Relaxed crystal structures

Zn3(BO3)2 (C2/c), relaxed in r2SCAN:
{"group": "C2/c", "cell": {"a": 23.428, "b": 4.913, "c": 8.229, "beta": 97.31}, "sites": [["Zn", "8f", 0.042, 0.8496, 0.6343], ["Zn", "8f", 0.1226, 0.6891, 1.003], ["Zn", "8f", 0.2089, 0.6878, 0.7458], ["B", "8f", 0.0602, 0.3156, 0.7997], ["B", "8f", 0.1847, 0.1786, 0.9178], ["O", "8f", 0.0318, 0.1605, 0.9025], ["O", "8f", 0.0626, 0.5979, 0.8127], ["O", "8f", 0.0881, 0.1829, 0.6856], ["O", "8f", 0.1818, 0.8996, 0.9165], ["O", "8f", 0.1587, 0.3221, 0.0331], ["O", "8f", 0.2163, 0.3078, 0.8106]]}

Zn3(BO3)2 (P-1), relaxed in r2SCAN:
{"group": "P-1", "cell": {"a": 4.954, "b": 6.504, "c": 16.074, "alpha": 101.02, "beta": 90.86, "gamma": 90.14}, "sites": [["Zn", "2i", 0.3269, 0.9688, 0.2845], ["Zn", "2i", 0.8425, 0.4783, 0.3872], ["Zn", "2i", 0.3372, 0.7682, 0.4627], ["Zn", "2i", 0.828, 0.6672, 0.2166], ["Zn", "2i", 0.3429, 0.0785, 0.109], ["Zn", "2i", 0.836, 0.3119, 0.0473], ["B", "2i", 0.3493, 0.5618, 0.3004], ["B", "2i", 0.1508, 0.181, 0.4554], ["B", "2i", 0.8412, 0.0848, 0.1987], ["B", "2i", 0.6573, 0.7221, 0.0411], ["O", "2i", 0.7031, 0.9656, 0.2464], ["O", "2i", 0.6233, 0.5224, 0.2909], ["O", "2i", 0.2299, 0.5205, 0.3724], ["O", "2i", 0.277, 0.0119, 0.4062], ["O", "2i", 0.7142, 0.7118, 0.4746], ["O", "2i", 0.8865, 0.2325, 0.4399], ["O", "2i", 0.2155, 0.6651, 0.2455], ["O", "2i", 0.1183, 0.1083, 0.2088], ["O", "2i", 0.7127, 0.1689, 0.1372], ["O", "2i", 0.7834, 0.6076, 0.0938], ["O", "2i", 0.2034, 0.2336, 0.0267], ["O", "2i", 0.3936, 0.7862, 0.0517]]}

InBO3 (Pnnm), relaxed in r2SCAN:
{"group": "Pnnm", "cell": {"a": 4.622, "b": 5.633, "c": 8.655}, "sites": [["In", "4f", 0.5, 0, 0.3112], ["B", "4g", 0.5161, 0.2635, 0], ["O", "4g", 0.2307, 0.3295, 0], ["O", "8h", 0.659, 0.233, 0.1395]]}
